Relaxed point defects in Na2Zn3O4 (C2/c)

Each is one defect in a periodic cell, named by the atoms that it adds and removes. Nearby atoms may have rearranged, and its site needn't be the most stable one. Unless it was free, the lattice is the bulk crystal's, which may come from another functional.

One O vacancy (Na20O39Zn30, charge +1, atomic moments summing to 0.6 μB), relaxed in r2SCAN:
89
Lattice="8.9465 2.7932 -5.438 7.3098 -8.3795 -0.032 -5.6731 -8.3795 -5.3741" pbc="T T T"
Na 9.03 -11.63 -10.531
O 7.332 -9.476 -9.508
Zn 2.875 -5.779 -9.461
O 5.71 -6.672 -9.398
Zn 7.148 -13.335 -8.663
Zn 7.167 -7.758 -8.654
O 9.072 -12.742 -8.495
Na 11.261 -11.587 -8.511
O 9.069 -7.165 -8.498
Na 3.919 -8.85 -8.445
O 3.171 -12.37 -7.764
Na 8.219 -10.692 -7.812
O 10.44 -9.585 -7.805
Na 0.832 -7.954 -7.791
Na 8.249 -5.13 -7.806
Zn 12.347 -8.986 -7.68
O 3.219 -6.715 -7.724
Zn 5.081 -11.755 -7.596
Zn 5.089 -6.231 -7.525
O 6.525 -12.839 -6.802
Zn 2.031 -10.958 -6.774
O -0.778 -10.061 -6.781
O 4.899 -10.02 -6.769
Zn 9.35 -8.147 -6.798
O 12.249 -7.291 -6.785
O 6.56 -7.22 -6.768
Zn 1.98 -5.361 -6.772
Zn 9.386 -2.591 -6.796
O 6.345 -1.852 -6.832
O -2.411 -7.279 -6.71
Zn 13.672 -6.201 -5.962
Zn -0.972 -11.779 -5.923
Zn 6.335 -8.963 -5.936
Zn -0.989 -6.182 -5.922
Zn 6.36 -3.466 -5.872
O 0.935 -12.385 -5.77
O 8.24 -9.564 -5.783
O 0.934 -6.778 -5.771
Na 10.5 -5.118 -5.763
O 8.25 -4.009 -5.773
O 8.268 1.572 -5.761
Na 3.156 -13.474 -5.744
Na 3.113 -7.909 -5.738
Na 3.081 -2.236 -5.69
Na 7.374 -0.527 -5.198
Na 7.342 -11.599 -5.1
O 2.332 -9.97 -5.078
Na 0.09 -8.832 -5.078
O 9.669 -7.172 -5.093
Na 7.511 -6.082 -5.086
O 2.392 -4.372 -5.091
O 9.652 -1.578 -5.112
O 2.355 -15.536 -5.049
Zn 4.244 -10.543 -4.917
Zn -3.05 -7.76 -4.851
Zn 11.574 -7.764 -4.942
Zn 11.571 -2.167 -4.945
Zn 4.203 -5.044 -4.836
O 4.09 -12.277 -4.063
Zn 1.205 -11.38 -4.072
O 5.708 -9.51 -4.101
Zn 8.549 -8.586 -4.079
O -1.579 -6.711 -4.064
O 13.002 -6.682 -4.122
Zn 1.185 -5.811 -4.06
O 5.635 -3.961 -4.143
O 11.374 -3.883 -4.081
Zn 8.619 -3.007 -4.085
O 4.056 -6.768 -4.04
O 4.098 -1.104 -4.048
Zn 5.507 -2.2 -3.258
Zn 5.532 -7.797 -3.227
Zn -1.801 -4.99 -3.22
O 7.438 -7.182 -3.072
Na 9.698 -6.052 -3.051
O 0.107 -4.379 -3.051
O 7.409 -1.618 -3.131
Na 2.366 -8.862 -3.034
Na 2.316 -3.281 -3.012
Na 6.66 -10.661 -2.42
O 1.517 -6.794 -2.362
Na 6.611 -5.132 -2.416
O 1.531 -1.209 -2.351
Zn 3.429 -6.229 -2.182
Zn 3.435 -0.617 -2.201
Zn 7.746 -8.156 -1.367
O 4.882 -7.278 -1.389
O 3.276 -4.488 -1.364
Na 1.531 -2.295 -0.29

One interstitial O atom (Na20O41Zn30, charge -2), loosely relaxed in r2SCAN:
91
Lattice="8.9465 2.7932 -5.438 7.3098 -8.3795 -0.032 -5.6731 -8.3795 -5.3741" pbc="T T T"
Zn 6.136 -10.378 -10.162
O 8.11 -9.346 -9.768
Zn 2.894 -5.748 -9.486
O 5.82 -6.693 -9.447
Zn 7.202 -13.291 -8.711
Zn 7.121 -7.988 -8.597
O 9.114 -12.724 -8.515
Na 11.376 -11.548 -8.545
Na 4.026 -8.865 -8.421
O 8.91 -7.046 -8.273
O 6.121 -9.773 -8.199
O 3.369 -12.411 -7.989
Na 8.233 -10.654 -7.881
O 10.456 -9.551 -7.754
O 3.153 -6.781 -7.796
Na 7.889 -5.133 -7.807
Zn 5.169 -11.518 -7.709
Na 0.907 -7.957 -7.745
Zn 12.342 -8.993 -7.583
Zn 5.063 -6.227 -7.613
O 6.475 -12.804 -6.864
O -0.693 -9.918 -6.868
Zn 2.326 -10.862 -6.765
Zn 9.273 -8.179 -6.758
O 12.26 -7.233 -6.789
Zn 2.062 -5.373 -6.793
O 4.939 -4.437 -6.822
Zn 9.441 -2.547 -6.813
O 6.542 -1.623 -6.765
O -2.376 -7.263 -6.745
O 6.357 -7.283 -6.659
O 4.229 -10.117 -6.494
Zn -0.7 -11.743 -6.227
Zn 6.108 -9.156 -6.156
O 1.218 -12.368 -6.051
Zn 13.668 -6.148 -5.956
Na 3.308 -13.446 -5.872
Zn -0.959 -6.141 -5.943
O 8.252 -3.979 -5.852
Zn 6.356 -3.359 -5.936
O 8.177 -9.593 -5.779
O 0.933 -6.77 -5.767
Na 10.412 -5.061 -5.807
Na 3.129 -2.327 -5.764
O 8.286 1.621 -5.803
Na 3.147 -7.984 -5.685
Na 0.181 -14.299 -5.174
Na 7.524 -6.114 -5.158
O 9.733 -1.536 -5.171
O 2.396 -15.528 -5.092
Na 7.404 -11.642 -5.149
O 9.69 -7.175 -5.061
O 2.359 -4.374 -5.094
Na 7.511 -0.419 -5.118
Na 0.023 -8.868 -4.978
Zn 11.592 -7.761 -4.971
Zn 4.285 -4.987 -4.979
Zn -3.023 -7.777 -4.905
O 2.127 -9.938 -4.818
Zn 4.045 -10.543 -4.603
O 11.567 -3.889 -4.303
Zn 8.671 -2.951 -4.172
Zn 1.048 -11.45 -4.096
O 5.665 -9.541 -4.124
Zn 8.489 -8.603 -4.118
O 4.069 -6.656 -4.054
O 13.036 -6.708 -4.107
O -1.62 -6.638 -4.104
Zn 1.274 -5.799 -4.072
O 5.671 -3.88 -4.132
O 4.101 -1.124 -4.123
O 4.003 -12.378 -3.984
Zn 5.506 -7.777 -3.325
Zn 5.609 -2.126 -3.323
Zn -1.774 -4.942 -3.183
O 7.498 -1.574 -3.152
O 7.42 -7.204 -3.131
Na 9.993 -5.981 -3.128
O 0.133 -4.354 -3.09
Na 2.387 -3.27 -3.039
Na 2.098 -8.877 -2.872
Na 6.879 -5.044 -2.624
Na 6.645 -10.671 -2.426
O 1.598 -6.707 -2.359
O 1.553 -1.2 -2.369
Zn 3.455 -0.59 -2.278
Zn 3.509 -6.155 -2.152
Zn 7.719 -8.117 -1.414
O 4.958 -7.263 -1.427
O 3.364 -4.398 -1.317
Na 1.587 -2.28 -0.323

One interstitial O atom (Na20O41Zn30, charge -1, atomic moments summing to 0.9 μB), relaxed in r2SCAN:
91
Lattice="8.9465 2.7932 -5.438 7.3098 -8.3795 -0.032 -5.6731 -8.3795 -5.3741" pbc="T T T"
Na 9.106 -11.555 -10.572
O 7.932 -9.457 -9.728
O 5.796 -6.717 -9.467
Zn 2.893 -5.766 -9.484
Zn 7.181 -13.313 -8.683
Zn 7.128 -7.935 -8.613
O 9.097 -12.745 -8.515
Na 11.351 -11.587 -8.524
Na 4.025 -8.817 -8.463
O 8.986 -7.134 -8.411
O 6.142 -9.753 -8.174
O 3.288 -12.37 -7.887
Na 8.247 -10.704 -7.826
O 10.457 -9.565 -7.788
Na 0.926 -7.92 -7.776
O 3.178 -6.771 -7.785
Na 8.062 -5.149 -7.811
Zn 5.152 -11.579 -7.687
Zn 12.349 -9.001 -7.613
Zn 5.091 -6.202 -7.621
O -0.728 -9.956 -6.85
O 6.492 -12.788 -6.833
Zn 2.293 -10.868 -6.764
Zn 9.306 -8.17 -6.782
O 12.259 -7.243 -6.808
Zn 2.071 -5.367 -6.784
O 4.928 -4.444 -6.801
Zn 9.432 -2.554 -6.808
O 6.528 -1.648 -6.782
O -2.388 -7.247 -6.742
O 6.463 -7.248 -6.728
O 4.379 -10.06 -6.566
Zn -0.787 -11.759 -6.194
Zn 6.198 -9.073 -6.084
Zn 13.672 -6.158 -5.972
O 1.114 -12.351 -5.944
Zn -0.964 -6.137 -5.94
Zn 6.359 -3.38 -5.947
Na 3.262 -13.468 -5.814
O 8.199 -9.575 -5.782
O 0.935 -6.766 -5.779
Na 10.456 -5.064 -5.802
O 8.266 -3.977 -5.827
Na 3.153 -2.31 -5.757
O 8.281 1.615 -5.807
Na 3.179 -7.956 -5.719
O 2.395 -15.54 -5.08
Na 7.43 -11.632 -5.128
O 9.677 -7.154 -5.1
Na 7.489 -6.065 -5.134
O 2.358 -4.363 -5.088
O 9.735 -1.551 -5.147
Na 7.48 -0.436 -5.138
Na 0.058 -8.838 -5.042
Zn 11.584 -7.746 -4.979
Zn 4.276 -4.972 -4.958
O 2.219 -9.956 -4.924
Zn -3.015 -7.781 -4.892
Zn 11.74 -2.059 -4.841
Zn 4.121 -10.545 -4.665
O 11.479 -3.888 -4.198
Zn 1.037 -11.437 -4.097
O 5.686 -9.503 -4.129
Zn 8.511 -8.577 -4.117
O -1.592 -6.67 -4.091
O 4.084 -6.665 -4.066
O 13.025 -6.691 -4.127
Zn 1.256 -5.794 -4.08
O 5.681 -3.877 -4.12
Zn 8.64 -2.957 -4.146
O 4.107 -1.099 -4.111
O 4.053 -12.35 -4.01
Zn 5.522 -7.757 -3.289
Zn 5.597 -2.121 -3.315
Zn -1.763 -4.966 -3.185
O 7.435 -7.173 -3.114
Na 9.861 -5.982 -3.115
O 0.142 -4.358 -3.075
O 7.492 -1.561 -3.132
Na 2.196 -8.875 -2.952
Na 2.372 -3.257 -3.048
Na 6.798 -5.042 -2.546
Na 6.638 -10.673 -2.431
O 1.568 -6.745 -2.375
O 1.552 -1.186 -2.381
Zn 3.456 -0.573 -2.269
Zn 3.479 -6.165 -2.193
Zn 7.743 -8.127 -1.408
O 4.922 -7.251 -1.417
O 3.316 -4.421 -1.341
Na 1.571 -2.285 -0.355

One interstitial Zn atom (Na20O40Zn31, charge +2), relaxed in r2SCAN:
91
Lattice="8.9465 2.7932 -5.438 7.3098 -8.3795 -0.032 -5.6731 -8.3795 -5.3741" pbc="T T T"
Zn 10.191 -11.312 -9.566
O 7.221 -9.53 -9.472
O 5.676 -6.708 -9.46
Zn 2.862 -5.808 -9.47
Zn 7.146 -7.775 -8.75
O 9.003 -12.695 -8.655
Zn 7.065 -13.442 -8.575
Na 3.899 -8.777 -8.484
O 9.086 -7.231 -8.495
Na 5.151 -3.336 -8.348
O 10.638 -10.042 -8.128
Na 8.132 -10.696 -7.762
Na 0.91 -7.874 -7.826
O 3.173 -6.722 -7.759
Na 8.224 -5.09 -7.821
O 3.164 -12.339 -7.721
Zn 12.391 -9.078 -7.735
Zn 5.097 -11.71 -7.644
Zn 5.127 -6.275 -7.57
O 6.504 -1.818 -6.886
O 6.505 -12.81 -6.785
Zn 2.26 -10.855 -6.77
O 4.808 -9.992 -6.784
O 12.153 -7.473 -6.764
O 6.695 -7.292 -6.826
Zn 2.116 -5.309 -6.799
Zn 9.356 -2.605 -6.807
O -0.82 -10.115 -6.692
Zn 8.955 -7.897 -6.693
O -2.392 -7.238 -6.729
O 5.094 -4.628 -6.629
Zn 6.312 -8.99 -5.971
Zn 13.575 -6.331 -5.982
Zn -0.978 -11.83 -5.854
Zn -0.944 -6.18 -5.889
Na 3.504 -13.544 -5.806
O 8.268 -9.545 -5.802
O 0.946 -6.752 -5.801
Zn 6.403 -3.403 -5.813
Na 3.175 -2.256 -5.846
O 8.225 1.624 -5.78
Na 3.113 -7.905 -5.744
Na 10.447 -5.081 -5.718
O 8.307 -4.018 -5.739
O 0.818 -12.71 -5.493
Na 13.534 -3.352 -5.239
Na 7.342 -0.516 -5.196
Na 7.521 -11.61 -5.118
Na 0.192 -8.855 -5.093
O 2.38 -4.332 -5.119
O 9.524 -1.516 -5.13
O 2.405 -15.487 -4.965
O 2.334 -10.026 -5.036
Zn -2.978 -7.864 -4.953
O 9.598 -7.134 -5.028
Na 7.237 -5.969 -5.023
Zn 4.3 -10.544 -4.89
Zn 11.467 -7.841 -4.924
Zn 4.276 -4.943 -4.863
Zn 11.358 -2.038 -4.901
O 4.232 -12.279 -4.103
O 5.75 -9.485 -4.13
O 4.06 -6.707 -4.118
O 12.91 -6.713 -4.134
O -1.691 -6.648 -4.05
Zn 1.293 -5.775 -4.104
O 11.443 -3.828 -4.097
Zn 8.499 -2.997 -4.071
Zn 1.247 -11.387 -4.011
Zn 8.504 -8.582 -4.044
O 5.747 -3.931 -3.997
O 4.066 -1.178 -4.006
Zn 5.481 -7.779 -3.26
Zn -1.569 -4.847 -3.276
Zn 5.529 -2.201 -3.165
Na 9.581 -6.054 -3.059
O 7.428 -1.552 -3.064
O 7.373 -7.153 -3.027
O 0.266 -4.31 -3.046
Na 2.464 -3.23 -3.011
Na 2.412 -8.891 -2.943
Na 6.69 -10.631 -2.434
O 1.447 -6.826 -2.422
Zn 3.349 -6.224 -2.324
Na 6.602 -5.125 -2.253
O 1.521 -1.15 -2.313
Zn 3.446 -0.611 -2.186
O 4.633 -7.479 -1.502
Zn 7.668 -8.117 -1.35
O 3.293 -4.596 -1.296
Na 1.442 -2.276 -0.345

O in place of one Na atom (Na19O41Zn30, charge +1, atomic moments summing to 1.8 μB), loosely relaxed in r2SCAN:
90
Lattice="8.9465 2.7932 -5.438 7.3098 -8.3795 -0.032 -5.6731 -8.3795 -5.3741" pbc="T T T"
Na 9.078 -11.597 -10.472
O 7.347 -9.545 -9.505
O 5.741 -6.725 -9.545
Zn 2.833 -5.803 -9.493
Zn 7.147 -13.346 -8.665
Zn 7.17 -7.802 -8.689
O 9.055 -12.792 -8.495
Na 3.959 -8.891 -8.453
O 9.043 -7.177 -8.485
Na 3.884 -3.308 -8.154
O 10.446 -9.56 -7.863
O 3.165 -12.394 -7.754
Na 8.338 -10.711 -7.762
Na 0.946 -7.925 -7.814
O 3.145 -6.825 -7.812
Na 8.222 -5.122 -7.835
Zn 5.042 -6.282 -7.703
Zn 5.076 -11.819 -7.59
Zn 12.338 -9.053 -7.618
O 6.428 -7.358 -6.866
O 12.294 -7.255 -6.867
O 6.542 -12.846 -6.798
Zn 2.145 -10.955 -6.753
O -0.869 -10.07 -6.843
O 4.794 -10.094 -6.751
Zn 9.373 -8.258 -6.799
Zn 1.99 -5.441 -6.79
Zn 9.354 -2.567 -6.816
O 6.504 -1.709 -6.801
O -2.483 -7.188 -6.698
O 5.054 -4.642 -6.737
Zn 6.224 -9.032 -5.969
Zn 13.698 -6.158 -6.032
Zn -1.002 -11.826 -5.93
Zn -0.985 -6.177 -5.896
Zn 6.356 -3.411 -5.938
O 0.907 -12.331 -5.814
O 8.087 -9.49 -5.817
O 0.89 -6.86 -5.785
Na 10.367 -5.061 -5.77
O 8.256 -4.019 -5.79
O 8.274 1.584 -5.839
Na 3.142 -13.494 -5.683
Na 3.153 -7.887 -5.716
Na 7.595 -11.67 -5.172
Na 7.305 -6.076 -5.18
O 2.314 -9.945 -5.063
Na 0.104 -8.896 -5.106
Zn 11.575 -7.535 -5.053
O 9.682 -7.209 -5.109
O 2.316 -4.536 -5.093
O 9.645 -1.618 -5.096
Na 7.41 -0.475 -5.14
O 2.316 -15.542 -5.028
Zn 4.208 -10.56 -4.863
Zn 4.217 -4.904 -4.943
Zn 11.557 -2.207 -4.941
Zn -3.104 -7.692 -4.777
O 3.389 -1.783 -4.701
O 4.448 -1.057 -4.309
O 13.055 -6.692 -4.154
Zn 1.213 -11.376 -4.092
O 5.618 -9.418 -4.117
Zn 8.531 -8.598 -4.123
O -1.61 -6.69 -4.051
O 4.095 -6.642 -4.051
Zn 1.204 -5.87 -4.064
O 5.704 -3.936 -4.094
O 11.354 -3.931 -4.086
Zn 8.566 -3.037 -4.095
O 4.086 -12.275 -4.045
Zn 5.513 -7.707 -3.245
Zn -1.786 -4.956 -3.217
O 7.44 -7.189 -3.109
Na 9.603 -6.054 -3.08
O 0.123 -4.376 -3.08
Na 2.366 -3.295 -3.145
Zn 5.627 -2.321 -3.122
O 7.452 -1.595 -3.084
Na 2.298 -8.872 -3.018
Na 6.551 -10.698 -2.481
O 1.521 -6.805 -2.356
Na 6.609 -5.151 -2.402
O 1.568 -1.197 -2.403
Zn 3.426 -6.187 -2.207
Zn 3.324 -0.601 -1.884
Zn 7.707 -8.133 -1.387
O 4.917 -7.2 -1.384
O 3.208 -4.456 -1.365
Na 1.462 -2.379 -0.37

O in place of one Na atom (Na19O41Zn30, charge -1), loosely relaxed in r2SCAN:
90
Lattice="8.9465 2.7932 -5.438 7.3098 -8.3795 -0.032 -5.6731 -8.3795 -5.3741" pbc="T T T"
Na 9.109 -11.629 -10.499
O 7.344 -9.553 -9.509
O 5.729 -6.748 -9.517
Zn 2.837 -5.816 -9.494
Zn 7.151 -13.328 -8.658
Zn 7.157 -7.827 -8.635
O 9.06 -12.781 -8.493
Na 3.968 -8.862 -8.464
O 9.034 -7.184 -8.473
Na 3.859 -3.304 -8.185
O 10.451 -9.572 -7.916
O 3.143 -12.407 -7.783
Na 8.346 -10.717 -7.783
Na 0.93 -7.915 -7.819
O 3.126 -6.827 -7.804
Na 8.178 -5.147 -7.8
Zn 5.042 -6.25 -7.673
Zn 5.053 -11.802 -7.599
Zn 12.332 -9.081 -7.613
O 6.508 -12.852 -6.801
Zn 2.113 -10.956 -6.764
O 4.759 -10.092 -6.754
Zn 9.406 -8.317 -6.779
O 6.417 -7.338 -6.844
O 12.298 -7.29 -6.844
Zn 2.003 -5.438 -6.784
O 5.011 -4.571 -6.773
Zn 9.338 -2.571 -6.82
O 6.526 -1.699 -6.805
O -0.809 -10.07 -6.737
O -2.488 -7.198 -6.687
Zn 13.698 -6.157 -6.052
Zn -0.992 -11.823 -5.924
O 8.084 -9.556 -5.868
Zn 6.224 -9.03 -5.942
Zn -0.997 -6.188 -5.902
Zn 6.321 -3.401 -5.928
O 0.921 -12.369 -5.819
O 0.879 -6.863 -5.792
Na 10.391 -5.043 -5.768
O 8.237 -4.026 -5.785
O 8.268 1.574 -5.833
Na 3.129 -13.525 -5.714
Na 3.189 -7.902 -5.716
Na 7.6 -11.681 -5.185
O 9.673 -7.148 -5.157
Na 7.439 -6.203 -5.19
O 2.301 -9.949 -5.065
Na 0.086 -8.86 -5.055
O 2.295 -4.53 -5.094
O 9.643 -1.611 -5.105
Na 7.381 -0.454 -5.142
O 2.32 -15.565 -5.034
Zn 11.576 -7.565 -5.02
Zn 4.214 -4.899 -4.97
Zn 11.558 -2.204 -4.957
Zn 4.199 -10.593 -4.866
Zn -3.093 -7.75 -4.803
O 3.223 -1.52 -4.677
Zn 8.756 -8.788 -4.174
O 13.079 -6.644 -4.17
O 4.067 -12.325 -4.061
Zn 1.184 -11.367 -4.108
O 5.589 -9.481 -4.079
O 4.13 -6.644 -4.067
Zn 1.213 -5.858 -4.071
O 5.651 -3.866 -4.081
O 11.361 -3.915 -4.086
Zn 8.534 -3.022 -4.104
O -1.603 -6.724 -4.048
O 4.319 -0.816 -3.883
Zn 5.55 -7.737 -3.264
Zn -1.794 -4.979 -3.226
Na 2.475 -3.211 -3.23
Zn 5.562 -2.222 -3.154
O 7.464 -7.212 -3.112
Na 9.566 -6.102 -3.085
O 0.111 -4.391 -3.082
O 7.446 -1.582 -3.092
Na 2.295 -8.9 -2.996
Na 6.616 -10.693 -2.478
Na 6.59 -5.139 -2.454
O 1.519 -6.81 -2.366
Zn 3.435 -6.167 -2.253
O 1.573 -1.208 -2.315
Zn 3.412 -0.588 -2.01
Zn 7.756 -8.161 -1.41
O 4.895 -7.198 -1.398
O 3.208 -4.446 -1.382
Na 1.531 -2.384 -0.379

O in place of one Na atom (Na19O41Zn30, charge -3), loosely relaxed in r2SCAN:
90
Lattice="8.9465 2.7932 -5.438 7.3098 -8.3795 -0.032 -5.6731 -8.3795 -5.3741" pbc="T T T"
Na 9.093 -11.6 -10.422
O 5.705 -6.807 -9.568
O 7.324 -9.615 -9.453
Zn 2.8 -5.832 -9.509
Zn 7.126 -13.376 -8.662
Zn 7.16 -7.85 -8.685
O 9.03 -12.799 -8.485
O 8.979 -7.081 -8.457
Na 3.983 -8.915 -8.423
O 10.244 -9.554 -7.957
Na 0.562 -8.047 -7.805
O 3.149 -6.855 -7.829
O 3.133 -12.414 -7.691
Na 8.283 -10.732 -7.747
Zn 5.07 -6.347 -7.705
Na 8.04 -5.089 -7.702
Na 3.778 -3.355 -7.679
Zn 5.028 -11.841 -7.554
Zn 12.297 -9.225 -7.473
O 6.454 -7.481 -6.853
O 12.243 -7.323 -6.858
O 6.523 -12.864 -6.789
Zn 9.346 -8.227 -6.806
Zn 1.967 -5.526 -6.832
Zn 9.141 -2.462 -6.808
O 7.255 -1.619 -6.843
Zn 2.041 -10.959 -6.729
O 4.813 -10.143 -6.664
O -2.523 -7.157 -6.656
O 5.309 -4.805 -6.656
O -0.836 -10.055 -6.582
Zn 13.627 -6.174 -6.076
O 4.681 -2.081 -6.025
Zn -1.007 -11.838 -5.894
Zn 6.296 -9.11 -5.879
Zn -1.018 -6.176 -5.852
Zn 6.274 -3.161 -5.911
O 8.214 1.601 -5.861
O 0.913 -12.368 -5.775
O 0.881 -6.843 -5.78
Na 10.29 -5.067 -5.757
O 8.216 -9.619 -5.704
Na 3.118 -7.92 -5.747
O 8.181 -4.057 -5.671
Na 3.095 -13.514 -5.572
O 2.406 -4.455 -5.263
Na 7.621 -11.727 -5.186
Na 6.957 -5.942 -5.189
O 9.693 -7.226 -5.132
O 2.271 -15.574 -5.048
O 2.3 -9.938 -5.03
Na 0.004 -8.758 -4.966
Zn 11.63 -7.811 -5.026
O 9.663 -1.63 -5.02
Na 7.389 -0.385 -5.029
Zn 4.279 -4.9 -4.93
Zn 11.526 -2.272 -4.909
Zn 4.187 -10.582 -4.772
Zn -3.154 -7.774 -4.809
Na 2.935 -2.25 -4.731
O 13.091 -6.65 -4.204
Zn 1.151 -11.317 -4.092
Zn 8.469 -8.483 -4.099
O 4.003 -6.676 -4.051
Zn 1.351 -5.763 -4.066
Zn 8.476 -3.03 -4.054
O 5.618 -9.473 -4.022
O -1.667 -6.752 -4.043
O 11.305 -3.989 -4.041
O 4.04 -12.3 -3.931
O 5.662 -3.966 -3.912
O 4.338 -0.741 -3.638
Zn -1.734 -4.957 -3.289
O 0.183 -4.417 -3.274
Zn 5.433 -7.735 -3.213
Zn 5.458 -2.232 -3.165
O 7.351 -7.134 -3.119
Na 9.594 -6.057 -3.107
Na 2.243 -8.865 -2.973
O 7.411 -1.599 -3.03
Na -0.665 -2.425 -2.405
O 1.516 -1.11 -2.395
O 1.464 -6.78 -2.342
Na 6.626 -5.152 -2.329
Zn 3.358 -6.121 -2.204
Zn 3.375 -0.581 -1.986
Zn 7.699 -8.173 -1.398
O 4.843 -7.178 -1.367
O 3.196 -4.462 -1.274
Na 1.708 -2.566 -0.605

O in place of one Na atom (Na19O41Zn30, charge -2, atomic moments summing to 0.9 μB), relaxed in r2SCAN:
90
Lattice="8.9465 2.7932 -5.438 7.3098 -8.3795 -0.032 -5.6731 -8.3795 -5.3741" pbc="T T T"
Na 9.072 -11.604 -10.422
O 5.699 -6.822 -9.564
O 7.359 -9.626 -9.452
Zn 2.797 -5.842 -9.486
Zn 7.154 -7.864 -8.702
Zn 7.127 -13.354 -8.629
O 9.04 -12.798 -8.472
O 8.98 -7.084 -8.469
Na 3.955 -8.905 -8.437
O 10.239 -9.537 -7.898
Na 3.907 -3.401 -7.948
Na 0.603 -8.018 -7.794
O 3.146 -6.846 -7.802
O 3.131 -12.403 -7.678
Na 8.303 -10.742 -7.722
Zn 5.078 -6.382 -7.697
Na 8.027 -5.104 -7.707
Zn 12.214 -9.102 -7.568
Zn 5.03 -11.827 -7.535
O 6.498 -7.484 -6.859
O 6.524 -12.84 -6.755
Zn 9.269 -8.178 -6.792
O 12.226 -7.295 -6.828
Zn 1.977 -5.495 -6.802
Zn 9.189 -2.507 -6.797
O 7.239 -1.768 -6.794
Zn 2.053 -10.947 -6.714
O 4.797 -10.117 -6.67
O -2.488 -7.191 -6.679
O -0.838 -10.05 -6.619
O 5.296 -4.842 -6.634
O 4.817 -2.145 -6.264
Zn 13.626 -6.163 -6.035
Zn -1.001 -11.829 -5.897
Zn 6.293 -9.11 -5.882
Zn -1.014 -6.178 -5.86
Zn 6.321 -3.273 -5.897
O 0.914 -12.366 -5.762
O 8.204 1.598 -5.837
O 8.217 -9.605 -5.696
Na 3.111 -7.919 -5.737
O 0.888 -6.826 -5.749
Na 10.289 -5.064 -5.73
Na 3.091 -13.506 -5.6
O 8.165 -4.099 -5.632
Na 6.998 -6.009 -5.177
O 2.385 -4.445 -5.208
Na 7.616 -11.699 -5.132
O 9.652 -7.196 -5.111
O 2.29 -15.568 -5.004
O 2.301 -9.943 -5.009
Na -0.002 -8.761 -4.982
Zn 11.58 -7.718 -4.98
Na 3.013 -2.243 -4.979
O 9.662 -1.647 -5.031
Na 7.371 -0.398 -5.034
Zn 4.255 -4.951 -4.922
Zn 11.545 -2.267 -4.89
Zn 4.189 -10.566 -4.78
Zn -3.131 -7.808 -4.845
O 13.056 -6.639 -4.171
Zn 1.124 -11.318 -4.078
Zn 8.461 -8.498 -4.072
O 5.624 -9.473 -4.017
O -1.681 -6.752 -4.046
O 3.987 -6.692 -4.02
Zn 1.326 -5.747 -4.04
O 11.302 -3.978 -4.021
O 5.645 -3.914 -3.996
Zn 8.505 -3.029 -4.035
O 4.036 -12.294 -3.934
O 4.299 -0.819 -3.766
Zn -1.76 -4.963 -3.299
Zn 5.433 -7.742 -3.185
O 0.137 -4.398 -3.209
O 7.344 -7.126 -3.09
Na 9.573 -6.047 -3.082
Zn 5.465 -2.229 -3.125
Na 2.253 -8.824 -2.972
O 7.406 -1.598 -3.029
Na 6.604 -5.11 -2.369
Na -0.628 -2.373 -2.403
O 1.494 -1.1 -2.364
O 1.441 -6.752 -2.304
Zn 3.356 -6.117 -2.183
Zn 3.375 -0.598 -2.071
Zn 7.696 -8.156 -1.367
O 4.826 -7.183 -1.349
O 3.2 -4.458 -1.262
Na 1.735 -2.574 -0.611

O in place of one Zn atom (Na20O41Zn29, charge +2), loosely relaxed in r2SCAN:
90
Lattice="8.9465 2.7932 -5.438 7.3098 -8.3795 -0.032 -5.6731 -8.3795 -5.3741" pbc="T T T"
Na 8.971 -11.644 -10.586
O 7.045 -9.243 -9.545
Zn 2.795 -5.735 -9.498
O 6.087 -6.027 -9.205
Zn 7.136 -13.354 -8.682
Na 11.325 -11.643 -8.604
O 9.025 -12.747 -8.473
Na 3.911 -8.944 -8.381
Zn 7.259 -7.741 -8.449
O 9.117 -7.182 -8.449
Na 8.157 -10.647 -7.898
O 3.149 -12.393 -7.754
O 10.465 -9.623 -7.819
Na 0.986 -7.898 -7.831
O 3.19 -6.762 -7.832
Zn 12.372 -9.058 -7.652
Na 8.378 -5.145 -7.749
Zn 5.053 -11.812 -7.602
Zn 4.987 -6.093 -7.441
O -2.36 -7.063 -6.975
O 6.527 -12.843 -6.804
O -0.9 -10.004 -6.761
Zn 9.471 -8.216 -6.772
O 12.215 -7.357 -6.775
O 6.345 -7.3 -6.799
Zn 2.045 -5.329 -6.754
Zn 9.342 -2.593 -6.787
O 6.516 -1.726 -6.824
Zn 2.044 -11.032 -6.734
O 4.874 -10.109 -6.723
O 4.793 -4.353 -6.693
Zn -0.897 -6.265 -6.115
Zn 13.659 -6.271 -6.007
Zn -1.048 -11.735 -5.919
Zn 6.295 -9.048 -5.906
Zn 6.324 -3.402 -5.897
Na 3.423 -13.833 -5.838
O 8.208 -9.562 -5.819
O 0.939 -6.8 -5.766
Na 10.556 -5.126 -5.755
O 8.222 -4.022 -5.77
Na 3.224 -2.402 -5.795
O 8.259 1.536 -5.774
O 0.814 -12.346 -5.748
Na 3.166 -7.949 -5.739
O 2.065 -15.53 -5.162
Na 7.471 -11.662 -5.131
Na 0.144 -8.902 -5.088
O 9.662 -7.182 -5.119
Na 7.386 -6.104 -5.148
O 9.587 -1.555 -5.118
Na 7.432 -0.515 -5.132
O 2.351 -10.011 -5.047
O 2.331 -4.395 -5.025
Zn 11.476 -2.163 -4.979
Zn 4.235 -10.659 -4.892
Zn 11.567 -7.788 -4.906
Zn 4.236 -4.952 -4.822
O -2.771 -7.59 -4.471
O 4.015 -12.43 -4.1
Zn 1.258 -11.421 -4.067
O 5.662 -9.579 -4.064
Zn 8.541 -8.599 -4.111
O -1.568 -6.86 -4.077
O 4.071 -6.715 -4.069
O 13.013 -6.699 -4.142
Zn 1.293 -5.822 -4.051
O 5.683 -3.891 -4.053
O 11.401 -3.858 -4.081
Zn 8.501 -3.016 -4.081
O 4.021 -1.137 -4.037
Zn 5.496 -7.824 -3.259
Na 9.541 -5.991 -3.218
Zn -1.806 -4.938 -3.237
Zn 5.488 -2.162 -3.193
O 7.39 -7.213 -3.131
O 0.058 -4.489 -3.106
O 7.401 -1.614 -3.052
Na 2.396 -8.889 -3.008
Na 2.439 -3.187 -3.015
O 1.516 -6.814 -2.353
Na 6.607 -5.147 -2.377
Na -0.613 -2.354 -2.36
O 1.538 -1.149 -2.326
Zn 3.428 -6.221 -2.21
Zn 3.421 -0.472 -2.212
Zn 7.713 -8.171 -1.397
O 4.819 -7.348 -1.423
O 3.256 -4.508 -1.356
Na 1.644 -2.167 -0.185
